Relaxed structures from a DFT study of an adlayer of CH3 on Si-terminated Mo5Si3(110)

They can include metastable forms and reference structures, such as a clean host or a free molecule. Learned potentials proposed many of the starting structures, and made any amorphous part.

A slab (CH3Mo30Si24), relaxed in rev-vdW-DF2 with the first 21 atoms held:
58
Lattice="10.0396 0 0 -0.743 10.012 0 0 0 22.5" pbc="T T F"
Si 9.141 0.834 6
Si 7.344 2.503 6
Si 5.547 4.172 6
Si 3.75 5.84 6
Si 1.953 7.509 6
Si 0.156 9.178 6
Mo 6.842 0.161 7.01
Mo 1.4 1.508 7.01
Mo 3.248 3.498 7.01
Mo 7.846 4.845 7.01
Mo -0.346 6.835 7.01
Mo 4.251 8.183 7.01
Si 4.121 0.834 7.129
Si 0.527 4.172 7.129
Si 6.973 7.509 7.129
Mo 8.93 2.409 8.058
Mo 5.758 2.597 8.058
Mo 5.335 5.746 8.058
Mo 2.164 5.935 8.058
Mo 1.741 9.083 8.058
Mo 8.61 9.272 8.058
Mo 5.013 0.011 9.448
Si 0.773 0.831 9.383
Si 7.464 0.83 9.393
Mo 3.236 1.655 9.411
Mo 1.408 3.353 9.429
Si 3.877 4.17 9.382
Si 7.217 4.17 9.383
Mo -0.355 4.99 9.429
Mo 7.856 6.687 9.411
Si 0.277 7.512 9.382
Si 3.632 7.515 9.396
Mo 6.086 8.337 9.449
Mo 8.935 2.415 10.72
Mo 5.76 2.559 10.741
Mo 5.331 5.778 10.734
Mo 2.157 5.927 10.724
Mo 1.774 9.081 10.734
Mo 8.571 9.271 10.741
Mo 1.401 1.516 11.734
Mo 3.236 3.491 11.732
Mo 7.853 4.847 11.734
Mo -0.353 6.823 11.731
Si 4.055 0.888 11.78
Si 0.526 4.171 11.843
Si 7.03 7.447 11.781
Mo 6.802 0.118 11.88
Mo 4.285 8.218 11.88
Si 5.547 4.172 12.739
Si 0.157 9.178 12.739
Si 9.159 0.849 12.763
Si 7.356 2.522 12.763
Si 3.733 5.814 12.763
Si 1.928 7.491 12.763
C 5.272 9.284 13.796
H 4.5 8.447 13.907
H 5.549 0.099 14.35
H 6.132 8.885 14.353

A slab (CH3Mo30Si24), relaxed in rev-vdW-DF2 with the first 21 atoms held:
58
Lattice="10.0396 0 0 -0.743 10.012 0 0 0 22.5" pbc="T T F"
Si 9.141 0.834 6
Si 7.344 2.503 6
Si 5.547 4.172 6
Si 3.75 5.84 6
Si 1.953 7.509 6
Si 0.156 9.178 6
Mo 6.842 0.161 7.01
Mo 1.4 1.508 7.01
Mo 3.248 3.498 7.01
Mo 7.846 4.845 7.01
Mo -0.346 6.835 7.01
Mo 4.251 8.183 7.01
Si 4.121 0.834 7.129
Si 0.527 4.172 7.129
Si 6.973 7.509 7.129
Mo 8.93 2.409 8.058
Mo 5.758 2.597 8.058
Mo 5.335 5.746 8.058
Mo 2.164 5.935 8.058
Mo 1.741 9.083 8.058
Mo 8.61 9.272 8.058
Mo 5.002 0.02 9.44
Si 0.767 0.807 9.383
Si 7.483 0.816 9.381
Mo 3.24 1.651 9.425
Mo 1.402 3.344 9.424
Si 3.874 4.167 9.377
Si 7.221 4.176 9.377
Mo -0.347 5.001 9.425
Mo 7.852 6.692 9.425
Si 0.286 7.537 9.382
Si 3.61 7.528 9.382
Mo 6.092 8.324 9.44
Mo 8.938 2.442 10.704
Mo 5.741 2.581 10.725
Mo 5.352 5.763 10.724
Mo 2.157 5.901 10.704
Mo 1.756 9.116 10.799
Mo 8.592 9.238 10.802
Mo 6.821 0.157 11.734
Mo 1.411 1.561 11.71
Mo 3.24 3.486 11.736
Mo 7.853 4.858 11.736
Mo -0.357 6.781 11.707
Mo 4.271 8.187 11.734
Si 0.527 4.172 11.845
Si 4.111 0.842 11.853
Si 6.981 7.501 11.853
Si 9.148 0.919 12.717
Si 7.338 2.51 12.745
Si 3.756 5.835 12.745
Si 1.946 7.426 12.717
Si 5.547 4.173 12.751
Si 0.156 9.187 12.871
C 0.184 9.145 14.784
H 1.229 9.231 15.121
H -0.223 8.194 15.153
H -0.386 9.982 15.211

A slab (C3H9Mo30Si24), relaxed in rev-vdW-DF2 with the first 21 atoms held:
66
Lattice="10.0396 0 0 -0.743 10.012 0 0 0 22.5" pbc="T T F"
Si 9.141 0.834 6
Si 7.344 2.503 6
Si 5.547 4.172 6
Si 3.75 5.84 6
Si 1.953 7.509 6
Si 0.156 9.178 6
Mo 6.842 0.161 7.01
Mo 1.4 1.508 7.01
Mo 3.248 3.498 7.01
Mo 7.846 4.845 7.01
Mo -0.346 6.835 7.01
Mo 4.251 8.183 7.01
Si 4.121 0.834 7.129
Si 0.527 4.172 7.129
Si 6.973 7.509 7.129
Mo 8.93 2.409 8.058
Mo 5.758 2.597 8.058
Mo 5.335 5.746 8.058
Mo 2.164 5.935 8.058
Mo 1.741 9.083 8.058
Mo 8.61 9.272 8.058
Mo 4.999 0.018 9.431
Si 0.746 0.825 9.385
Si 7.497 0.839 9.385
Mo 3.242 1.65 9.431
Mo 1.401 3.341 9.41
Si 3.882 4.156 9.379
Si 7.212 4.159 9.397
Mo -0.358 5.005 9.431
Mo 7.861 6.68 9.431
Si 0.289 7.525 9.391
Si 3.613 7.524 9.379
Mo 6.098 8.339 9.411
Mo 5.355 5.757 10.709
Mo 2.138 5.922 10.717
Mo 8.912 2.46 10.78
Mo 5.742 2.563 10.797
Mo 1.755 9.115 10.793
Mo 8.628 9.211 10.79
Mo 6.834 0.131 11.702
Mo 1.405 1.531 11.704
Mo 3.221 3.486 11.721
Mo 4.273 8.19 11.722
Si 0.569 4.121 11.769
Mo 7.858 4.909 11.836
Mo -0.364 6.769 11.822
Si 6.923 7.553 11.771
Si 4.12 0.833 11.859
Si 9.14 0.834 12.695
Si 5.513 4.226 12.725
Si 3.749 5.842 12.731
Si 1.979 7.455 12.729
Si 7.32 2.505 12.891
Si 0.176 9.167 12.899
H 8.083 5.145 13.848
C 8.883 5.966 13.76
H -0.318 5.536 14.328
H 8.425 6.792 14.324
C 7.3 2.452 14.809
C 0.207 9.224 14.815
H 1.6 0.035 15.147
H 6.819 1.524 15.151
H 8.34 2.456 15.173
H 6.773 3.316 15.238
H 0.564 8.278 15.243
H 9.229 9.424 15.188

A slab (C3H9Mo30Si24), relaxed in rev-vdW-DF2 with the first 21 atoms held:
66
Lattice="10.0396 0 0 -0.743 10.012 0 0 0 22.5" pbc="T T F"
Si 9.141 0.834 6
Si 7.344 2.503 6
Si 5.547 4.172 6
Si 3.75 5.84 6
Si 1.953 7.509 6
Si 0.156 9.178 6
Mo 6.842 0.161 7.01
Mo 1.4 1.508 7.01
Mo 3.248 3.498 7.01
Mo 7.846 4.845 7.01
Mo -0.346 6.835 7.01
Mo 4.251 8.183 7.01
Si 4.121 0.834 7.129
Si 0.527 4.172 7.129
Si 6.973 7.509 7.129
Mo 8.93 2.409 8.058
Mo 5.758 2.597 8.058
Mo 5.335 5.746 8.058
Mo 2.164 5.935 8.058
Mo 1.741 9.083 8.058
Mo 8.61 9.272 8.058
Mo 5.008 0.011 9.401
Si 0.753 0.834 9.398
Si 7.488 0.847 9.379
Mo 3.231 1.667 9.434
Mo 1.417 3.348 9.428
Si 3.874 4.197 9.392
Si 7.224 4.171 9.386
Mo -0.353 4.99 9.419
Mo 7.851 6.693 9.443
Si 0.282 7.501 9.386
Si 3.614 7.484 9.381
Mo 6.091 8.327 9.414
Mo 5.715 2.598 10.7
Mo 1.738 9.122 10.694
Mo 8.961 2.407 10.803
Mo 5.348 5.783 10.795
Mo 2.169 5.894 10.819
Mo 8.573 9.254 10.8
Mo 6.793 0.146 11.699
Mo 7.858 4.861 11.728
Mo -0.366 6.815 11.727
Mo 4.262 8.227 11.7
Si 4.164 0.789 11.776
Mo 1.464 1.532 11.835
Mo 3.221 3.435 11.821
Si 0.479 4.21 11.759
Si 6.95 7.528 11.852
Si 7.267 2.479 12.713
Si 5.559 4.126 12.725
Si 1.974 7.59 12.71
Si 0.204 9.161 12.723
Si 9.137 0.818 12.883
Si 3.766 5.839 12.894
H 1.642 1.804 13.849
C 2.408 2.656 13.761
H 3.252 2.267 14.348
H 1.911 3.475 14.302
C 9.069 0.803 14.8
C 3.794 5.912 14.808
H 8.198 0.227 15.14
H 4.486 6.701 15.136
H 9.983 0.375 15.236
H 8.958 1.838 15.161
H 4.102 4.95 15.242
H 2.79 6.167 15.182

A slab (C3H9Mo30Si24), relaxed in rev-vdW-DF2 with the first 21 atoms held:
66
Lattice="10.0396 0 0 -0.743 10.012 0 0 0 22.5" pbc="T T F"
Si 9.141 0.834 6
Si 7.344 2.503 6
Si 5.547 4.172 6
Si 3.75 5.84 6
Si 1.953 7.509 6
Si 0.156 9.178 6
Mo 6.842 0.161 7.01
Mo 1.4 1.508 7.01
Mo 3.248 3.498 7.01
Mo 7.846 4.845 7.01
Mo -0.346 6.835 7.01
Mo 4.251 8.183 7.01
Si 4.121 0.834 7.129
Si 0.527 4.172 7.129
Si 6.973 7.509 7.129
Mo 8.93 2.409 8.058
Mo 5.758 2.597 8.058
Mo 5.335 5.746 8.058
Mo 2.164 5.935 8.058
Mo 1.741 9.083 8.058
Mo 8.61 9.272 8.058
Mo 5.002 0.016 9.414
Si 0.773 0.838 9.386
Si 7.479 0.855 9.379
Mo 3.243 1.65 9.443
Mo 1.408 3.354 9.419
Si 7.222 4.15 9.398
Si 3.865 4.174 9.386
Mo -0.36 4.998 9.428
Mo 7.868 6.683 9.433
Si 0.305 7.511 9.391
Si 3.602 7.495 9.381
Mo 6.086 8.332 9.401
Mo 5.375 5.745 10.694
Mo 8.613 9.229 10.701
Mo 8.925 2.44 10.803
Mo 5.743 2.559 10.8
Mo 2.123 5.936 10.819
Mo 1.777 9.098 10.795
Mo 6.831 0.111 11.699
Mo 1.415 1.521 11.729
Mo 3.229 3.476 11.727
Mo 4.294 8.197 11.7
Si 0.568 4.126 11.759
Mo 7.864 4.91 11.835
Mo -0.407 6.803 11.821
Si 6.924 7.548 11.776
Si 4.142 0.813 11.852
Si 9.123 0.755 12.713
Si 5.526 4.219 12.723
Si 3.829 5.868 12.709
Si 0.109 9.187 12.726
Si 7.327 2.498 12.883
Si 1.951 7.524 12.894
H 8.123 5.107 13.849
C 8.916 5.934 13.76
H -0.269 5.5 14.301
H 8.466 6.747 14.348
C 7.312 2.427 14.8
C 2.015 7.561 14.809
H 6.78 1.526 15.136
H 2.696 8.361 15.135
H 8.35 2.368 15.164
H 6.835 3.317 15.237
H 2.413 6.606 15.186
H 1.019 7.729 15.24

A slab (C3H9Mo30Si24), relaxed in rev-vdW-DF2 with the first 21 atoms held:
66
Lattice="10.0396 0 0 -0.743 10.012 0 0 0 22.5" pbc="T T F"
Si 9.141 0.834 6
Si 7.344 2.503 6
Si 5.547 4.172 6
Si 3.75 5.84 6
Si 1.953 7.509 6
Si 0.156 9.178 6
Mo 6.842 0.161 7.01
Mo 1.4 1.508 7.01
Mo 3.248 3.498 7.01
Mo 7.846 4.845 7.01
Mo -0.346 6.835 7.01
Mo 4.251 8.183 7.01
Si 4.121 0.834 7.129
Si 0.527 4.172 7.129
Si 6.973 7.509 7.129
Mo 8.93 2.409 8.058
Mo 5.758 2.597 8.058
Mo 5.335 5.746 8.058
Mo 2.164 5.935 8.058
Mo 1.741 9.083 8.058
Mo 8.61 9.272 8.058
Mo 5.012 -0.001 9.421
Si 0.776 0.842 9.395
Si 7.464 0.829 9.39
Mo 3.235 1.673 9.42
Mo 1.419 3.349 9.438
Si 3.883 4.189 9.396
Si 7.199 4.186 9.386
Mo -0.359 4.99 9.412
Mo 7.858 6.691 9.413
Si 0.299 7.49 9.386
Si 3.617 7.491 9.402
Mo 6.083 8.335 9.439
Mo 8.953 2.396 10.725
Mo 5.756 2.567 10.733
Mo 1.736 9.107 10.721
Mo 8.579 9.28 10.739
Mo 5.332 5.781 10.795
Mo 2.168 5.888 10.815
Si 4.114 0.828 11.71
Mo 7.856 4.841 11.728
Mo -0.367 6.829 11.725
Mo 3.222 3.428 11.826
Si 0.465 4.217 11.768
Si 7.023 7.454 11.77
Mo 4.264 8.247 11.836
Mo 6.806 0.119 11.867
Mo 1.435 1.542 11.872
Si 5.566 4.114 12.727
Si 1.925 7.564 12.723
Si 9.137 0.832 12.774
Si 7.365 2.515 12.752
Si 0.133 9.161 12.753
Si 3.756 5.836 12.901
C 2.415 2.652 13.777
C 5.289 9.256 13.776
H 1.648 1.812 13.901
H 4.474 8.453 13.857
H 1.935 3.488 14.307
H 6.132 8.807 14.32
H 5.597 0.069 14.359
H 3.271 2.273 14.354
C 3.835 5.862 14.818
H 4.855 6.144 15.125
H 3.606 4.873 15.237
H 3.135 6.601 15.237

A slab (C6H18Mo30Si24), relaxed in rev-vdW-DF2 with the first 21 atoms held:
78
Lattice="10.0396 0 0 -0.743 10.012 0 0 0 22.5" pbc="T T F"
Si 9.141 0.834 6
Si 7.344 2.503 6
Si 5.547 4.172 6
Si 3.75 5.84 6
Si 1.953 7.509 6
Si 0.156 9.178 6
Mo 6.842 0.161 7.01
Mo 1.4 1.508 7.01
Mo 3.248 3.498 7.01
Mo 7.846 4.845 7.01
Mo -0.346 6.835 7.01
Mo 4.251 8.183 7.01
Si 4.121 0.834 7.129
Si 0.527 4.172 7.129
Si 6.973 7.509 7.129
Mo 8.93 2.409 8.058
Mo 5.758 2.597 8.058
Mo 5.335 5.746 8.058
Mo 2.164 5.935 8.058
Mo 1.741 9.083 8.058
Mo 8.61 9.272 8.058
Mo 5.02 0.009 9.411
Si 0.782 0.803 9.401
Si 7.461 0.858 9.394
Mo 3.23 1.661 9.414
Mo 1.426 3.347 9.411
Si 7.227 4.14 9.401
Si 3.867 4.196 9.394
Mo -0.364 4.998 9.414
Mo 7.872 6.684 9.411
Si 0.272 7.533 9.394
Si 3.633 7.478 9.401
Mo 6.081 8.335 9.414
Mo 8.951 2.398 10.775
Mo 5.727 2.593 10.81
Mo 5.356 5.735 10.775
Mo 2.132 5.93 10.81
Mo 1.762 9.073 10.775
Mo 8.578 9.267 10.81
Si 4.115 0.818 11.699
Si 0.521 4.155 11.699
Si 6.966 7.492 11.699
Mo 6.792 0.13 11.822
Mo 1.44 1.527 11.826
Mo 3.197 3.467 11.822
Mo 7.885 4.864 11.827
Mo -0.397 6.804 11.822
Mo 4.291 8.202 11.826
Si 7.351 2.499 12.714
Si 3.757 5.837 12.715
Si 0.163 9.174 12.715
Si 9.139 0.836 12.921
Si 5.544 4.173 12.921
Si 1.95 7.511 12.921
H 1.704 1.739 13.846
C 2.459 2.599 13.758
H 8.15 5.076 13.846
C 8.904 5.936 13.758
H 4.556 8.414 13.846
C 5.31 9.274 13.758
H 5.571 0.064 14.337
H 3.324 2.202 14.31
H 1.977 3.401 14.337
H -0.27 5.539 14.31
H 8.422 6.738 14.337
H 6.175 8.877 14.31
C 9.162 0.899 14.842
C 5.567 4.233 14.842
C 1.973 7.573 14.842
H 9.438 1.921 15.154
H 5.857 5.249 15.157
H 2.252 8.593 15.155
H 9.909 0.205 15.257
H 8.173 0.663 15.259
H 6.303 3.526 15.256
H 4.574 4.01 15.258
H 2.718 6.876 15.257
H 0.984 7.339 15.259

A slab (C6H18Mo30Si24), relaxed in rev-vdW-DF2 with the first 21 atoms held:
78
Lattice="10.0396 0 0 -0.743 10.012 0 0 0 22.5" pbc="T T F"
Si 9.141 0.834 6
Si 7.344 2.503 6
Si 5.547 4.172 6
Si 3.75 5.84 6
Si 1.953 7.509 6
Si 0.156 9.178 6
Mo 6.842 0.161 7.01
Mo 1.4 1.508 7.01
Mo 3.248 3.498 7.01
Mo 7.846 4.845 7.01
Mo -0.346 6.835 7.01
Mo 4.251 8.183 7.01
Si 4.121 0.834 7.129
Si 0.527 4.172 7.129
Si 6.973 7.509 7.129
Mo 8.93 2.409 8.058
Mo 5.758 2.597 8.058
Mo 5.335 5.746 8.058
Mo 2.164 5.935 8.058
Mo 1.741 9.083 8.058
Mo 8.61 9.272 8.058
Mo 5.015 0.007 9.411
Si 0.788 0.803 9.401
Si 7.456 0.86 9.399
Mo 3.229 1.662 9.412
Mo 1.424 3.347 9.412
Si 7.225 4.148 9.398
Si 3.865 4.203 9.396
Mo -0.366 4.998 9.413
Mo 7.87 6.684 9.413
Si 0.277 7.532 9.394
Si 3.629 7.478 9.395
Mo 6.077 8.333 9.413
Mo 8.951 2.402 10.782
Mo 5.727 2.606 10.794
Mo 5.355 5.749 10.79
Mo 2.133 5.934 10.803
Mo 1.772 9.07 10.784
Mo 8.587 9.266 10.797
Si 4.12 0.831 11.695
Si 0.525 4.158 11.7
Si 6.972 7.505 11.703
Mo 6.794 0.134 11.824
Mo 1.444 1.531 11.829
Mo 3.206 3.472 11.825
Mo 7.893 4.869 11.821
Mo -0.391 6.808 11.822
Mo 4.295 8.207 11.821
Si 7.342 2.503 12.714
Si 3.747 5.842 12.719
Si 0.161 9.175 12.711
Si 9.145 0.839 12.911
Si 5.541 4.181 12.921
Si 1.963 7.517 12.931
H 1.704 1.746 13.847
C 2.459 2.607 13.761
H 8.142 5.086 13.845
C 8.901 5.94 13.756
C 5.054 9.059 13.76
H 5.805 9.921 13.84
H 3.323 2.211 14.315
H 1.974 3.408 14.339
H -0.275 5.54 14.308
H 8.424 6.747 14.334
H 5.545 8.256 14.329
H 4.195 9.45 14.325
C 9.16 0.899 14.835
C 5.575 4.294 14.841
C 1.962 7.59 14.85
H 9.356 1.937 15.15
H 5.809 5.332 15.13
H 9.958 0.261 15.246
H 2.029 8.646 15.159
H 8.195 0.586 15.26
H 6.353 3.639 15.266
H 4.6 4.025 15.27
H 2.825 7.054 15.273
H 1.033 7.174 15.264

A slab (C6H18Mo30Si24), relaxed in rev-vdW-DF2 with the first 21 atoms held:
78
Lattice="10.0396 0 0 -0.743 10.012 0 0 0 22.5" pbc="T T F"
Si 9.141 0.834 6
Si 7.344 2.503 6
Si 5.547 4.172 6
Si 3.75 5.84 6
Si 1.953 7.509 6
Si 0.156 9.178 6
Mo 6.842 0.161 7.01
Mo 1.4 1.508 7.01
Mo 3.248 3.498 7.01
Mo 7.846 4.845 7.01
Mo -0.346 6.835 7.01
Mo 4.251 8.183 7.01
Si 4.121 0.834 7.129
Si 0.527 4.172 7.129
Si 6.973 7.509 7.129
Mo 8.93 2.409 8.058
Mo 5.758 2.597 8.058
Mo 5.335 5.746 8.058
Mo 2.164 5.935 8.058
Mo 1.741 9.083 8.058
Mo 8.61 9.272 8.058
Mo 5.015 -0.001 9.405
Si 0.777 0.819 9.396
Si 7.48 0.836 9.384
Mo 3.232 1.671 9.419
Mo 1.424 3.352 9.412
Si 3.853 4.213 9.397
Si 7.227 4.178 9.389
Mo -0.356 5.004 9.427
Mo 7.875 6.689 9.422
Si 0.297 7.513 9.4
Si 3.597 7.467 9.412
Mo 6.072 8.329 9.396
Mo 5.752 2.572 10.696
Mo 8.941 2.415 10.794
Mo 5.343 5.748 10.789
Mo 1.763 9.085 10.762
Mo 8.565 9.281 10.776
Mo 2.137 5.911 10.939
Si 4.128 0.816 11.704
Si 0.529 4.151 11.707
Si 6.962 7.514 11.691
Mo 6.788 0.138 11.809
Mo 1.44 1.52 11.832
Mo 3.236 3.416 11.823
Mo 7.881 4.889 11.833
Mo -0.4 6.816 11.846
Mo 4.296 8.207 11.803
Si 7.277 2.489 12.734
Si 5.543 4.073 12.704
Si 0.115 9.176 12.67
Si 9.125 0.847 12.909
Si 3.809 5.832 12.918
Si 1.989 7.623 12.912
C 5.323 9.27 13.737
H 1.676 1.755 13.847
C 2.435 2.612 13.763
C 8.885 5.951 13.782
H 4.559 8.408 13.786
H 8.122 5.107 13.884
H 5.574 0.039 14.335
H 3.285 2.223 14.343
H 1.942 3.426 14.315
H -0.282 5.554 14.322
H 6.175 8.848 14.291
H 8.423 6.767 14.356
C 9.134 0.899 14.831
C 3.926 5.674 14.84
C 1.945 8.022 14.801
H 1.58 9.058 14.905
H 4.44 4.737 15.097
H 9.822 0.145 15.246
H 8.128 0.734 15.24
H 9.486 1.892 15.156
H 2.926 5.639 15.295
H 4.486 6.511 15.283
H 1.235 7.366 15.328
H 2.924 7.965 15.291

A slab (C6H18Mo30Si24), relaxed in rev-vdW-DF2 with the first 21 atoms held:
78
Lattice="10.0396 0 0 -0.743 10.012 0 0 0 22.5" pbc="T T F"
Si 9.141 0.834 6
Si 7.344 2.503 6
Si 5.547 4.172 6
Si 3.75 5.84 6
Si 1.953 7.509 6
Si 0.156 9.178 6
Mo 6.842 0.161 7.01
Mo 1.4 1.508 7.01
Mo 3.248 3.498 7.01
Mo 7.846 4.845 7.01
Mo -0.346 6.835 7.01
Mo 4.251 8.183 7.01
Si 4.121 0.834 7.129
Si 0.527 4.172 7.129
Si 6.973 7.509 7.129
Mo 8.93 2.409 8.058
Mo 5.758 2.597 8.058
Mo 5.335 5.746 8.058
Mo 2.164 5.935 8.058
Mo 1.741 9.083 8.058
Mo 8.61 9.272 8.058
Mo 5.016 0.013 9.413
Si 0.786 0.84 9.388
Si 7.447 0.87 9.398
Mo 3.239 1.67 9.427
Mo 1.431 3.354 9.421
Si 7.193 4.129 9.413
Si 3.895 4.177 9.398
Mo 9.666 4.994 9.398
Mo 7.864 6.675 9.404
Si 0.294 7.508 9.385
Si 3.629 7.489 9.398
Mo 6.08 8.345 9.42
Mo 8.604 9.245 10.691
Mo 8.942 2.413 10.779
Mo 5.353 5.743 10.77
Mo 2.125 5.941 10.787
Mo 1.752 9.091 10.794
Mo 5.738 2.568 10.939
Si 4.119 0.818 11.707
Si 0.5 4.183 11.693
Si 6.971 7.503 11.703
Mo 6.827 0.095 11.839
Mo 1.426 1.552 11.836
Mo 3.176 3.479 11.827
Mo 7.864 4.89 11.805
Mo -0.405 6.816 11.811
Mo 4.291 8.205 11.829
Si 9.13 0.723 12.694
Si 3.727 5.847 12.688
Si 0.092 9.165 12.731
Si 7.466 2.537 12.905
Si 5.541 4.216 12.927
Si 1.937 7.519 12.909
C 8.883 5.961 13.738
C 2.43 2.62 13.774
H 8.078 5.138 13.789
H 4.513 8.444 13.85
C 5.279 9.294 13.769
H 1.662 1.782 13.883
H 5.531 0.102 14.317
H 3.3 2.224 14.318
H 1.972 3.444 14.342
H -0.328 5.512 14.307
H 8.417 6.767 14.324
H 6.123 8.901 14.355
C 7.876 2.51 14.791
C 1.948 7.605 14.829
H 8.929 2.199 14.895
C 5.378 4.288 14.852
H 4.391 4.693 15.114
H 2.149 8.646 15.132
H 0.975 7.307 15.246
H 7.26 1.768 15.321
H 5.455 3.286 15.298
H 7.768 3.486 15.279
H 6.15 4.931 15.3
H 2.739 6.969 15.256

A slab (C7H21Mo30Si24), relaxed in rev-vdW-DF2 with the first 21 atoms held:
82
Lattice="10.0396 0 0 -0.743 10.012 0 0 0 22.5" pbc="T T F"
Si 9.141 0.834 6
Si 7.344 2.503 6
Si 5.547 4.172 6
Si 3.75 5.84 6
Si 1.953 7.509 6
Si 0.156 9.178 6
Mo 6.842 0.161 7.01
Mo 1.4 1.508 7.01
Mo 3.248 3.498 7.01
Mo 7.846 4.845 7.01
Mo -0.346 6.835 7.01
Mo 4.251 8.183 7.01
Si 4.121 0.834 7.129
Si 0.527 4.172 7.129
Si 6.973 7.509 7.129
Mo 8.93 2.409 8.058
Mo 5.758 2.597 8.058
Mo 5.335 5.746 8.058
Mo 2.164 5.935 8.058
Mo 1.741 9.083 8.058
Mo 8.61 9.272 8.058
Mo 5.022 0.005 9.393
Si 0.757 0.837 9.396
Si 7.494 0.867 9.394
Mo 3.23 1.667 9.417
Mo 1.419 3.348 9.421
Si 3.864 4.188 9.389
Si 7.219 4.157 9.399
Mo -0.36 4.998 9.422
Mo 7.87 6.678 9.42
Si 0.292 7.503 9.393
Si 3.593 7.479 9.401
Mo 6.081 8.342 9.39
Mo 5.316 5.773 10.736
Mo 1.772 9.073 10.736
Mo 5.756 2.562 10.769
Mo 8.569 9.272 10.763
Mo 8.946 2.429 10.892
Mo 2.131 5.907 10.937
Si 4.136 0.799 11.693
Si 0.522 4.155 11.712
Si 6.96 7.502 11.69
Mo 6.814 0.111 11.774
Mo 1.462 1.503 11.825
Mo 3.239 3.421 11.821
Mo 7.851 4.895 11.835
Mo -0.4 6.811 11.843
Mo 4.298 8.197 11.791
Si 5.548 4.197 12.638
Si 0.145 9.163 12.629
Si 9.131 0.778 12.906
Si 7.243 2.453 12.9
Si 3.782 5.831 12.922
Si 1.996 7.632 12.903
C 5.331 9.276 13.715
H 1.691 1.743 13.837
C 2.443 2.608 13.757
C 8.888 5.95 13.773
H 4.575 8.402 13.76
H 8.089 5.13 13.856
H 5.563 0.032 14.314
H 3.295 2.223 14.339
H 1.942 3.415 14.312
H -0.296 5.514 14.314
H 6.173 8.853 14.284
H 8.443 6.765 14.362
C 9.31 0.652 14.829
C 6.895 2.527 14.8
C 3.839 5.653 14.848
C 1.976 8.088 14.782
H 1.689 9.151 14.848
H 5.871 2.908 14.945
H 0.186 0.103 15.088
H 4.258 4.672 15.106
H 8.457 0.133 15.288
H 6.959 1.547 15.285
H 9.391 1.656 15.272
H 7.58 3.225 15.305
H 2.832 5.708 15.286
H 4.465 6.432 15.309
H 1.222 7.502 15.33
H 2.949 7.981 15.275

A slab (C7H21Mo30Si24), relaxed in rev-vdW-DF2 with the first 21 atoms held:
82
Lattice="10.0396 0 0 -0.743 10.012 0 0 0 22.5" pbc="T T F"
Si 9.141 0.834 6
Si 7.344 2.503 6
Si 5.547 4.172 6
Si 3.75 5.84 6
Si 1.953 7.509 6
Si 0.156 9.178 6
Mo 6.842 0.161 7.01
Mo 1.4 1.508 7.01
Mo 3.248 3.498 7.01
Mo 7.846 4.845 7.01
Mo -0.346 6.835 7.01
Mo 4.251 8.183 7.01
Si 4.121 0.834 7.129
Si 0.527 4.172 7.129
Si 6.973 7.509 7.129
Mo 8.93 2.409 8.058
Mo 5.758 2.597 8.058
Mo 5.335 5.746 8.058
Mo 2.164 5.935 8.058
Mo 1.741 9.083 8.058
Mo 8.61 9.272 8.058
Mo 5.016 0.003 9.418
Si 0.742 0.809 9.399
Si 7.479 0.833 9.392
Mo 3.225 1.665 9.392
Mo 1.428 3.346 9.392
Si 3.908 4.201 9.396
Si 7.202 4.176 9.391
Mo -0.368 5.002 9.418
Mo 7.863 6.686 9.421
Si 0.275 7.522 9.397
Si 3.632 7.49 9.397
Mo 6.081 8.332 9.421
Mo 8.964 2.411 10.741
Mo 5.715 2.599 10.752
Mo 2.18 5.903 10.761
Mo 1.728 9.108 10.751
Mo 5.372 5.756 10.912
Mo 8.57 9.261 10.913
Si 4.104 0.843 11.693
Si 0.541 4.157 11.692
Si 6.971 7.508 11.712
Mo 6.793 0.149 11.837
Mo 1.442 1.535 11.789
Mo 3.209 3.468 11.779
Mo 7.895 4.854 11.833
Mo -0.353 6.762 11.821
Mo 4.255 8.254 11.821
Si 7.341 2.502 12.618
Si 1.951 7.51 12.65
Si 9.171 0.951 12.902
Si 5.513 4.063 12.913
Si 3.703 5.825 12.912
Si 0.193 9.182 12.903
C 2.447 2.634 13.718
H 1.676 1.773 13.76
C 8.649 5.712 13.763
H 9.453 6.527 13.841
H 4.49 8.487 13.843
C 5.292 9.304 13.766
H 3.276 2.207 14.302
H 1.938 3.415 14.304
H 7.802 6.154 14.311
H 6.139 8.863 14.315
H 5.588 0.108 14.354
H 9.094 4.896 14.352
C 9.13 1.391 14.785
C 5.61 3.69 14.806
C 3.628 6.018 14.836
C 0.269 9.014 14.831
H 8.772 2.431 14.873
H 6.022 2.675 14.931
H 3.08 6.934 15.099
H 0.755 8.066 15.1
H 8.417 0.749 15.324
H 0.069 1.336 15.277
H 4.637 3.72 15.307
H 6.299 4.388 15.306
H 3.121 5.164 15.308
H 4.639 6.104 15.26
H 9.3 9.006 15.268
H 0.842 9.836 15.286
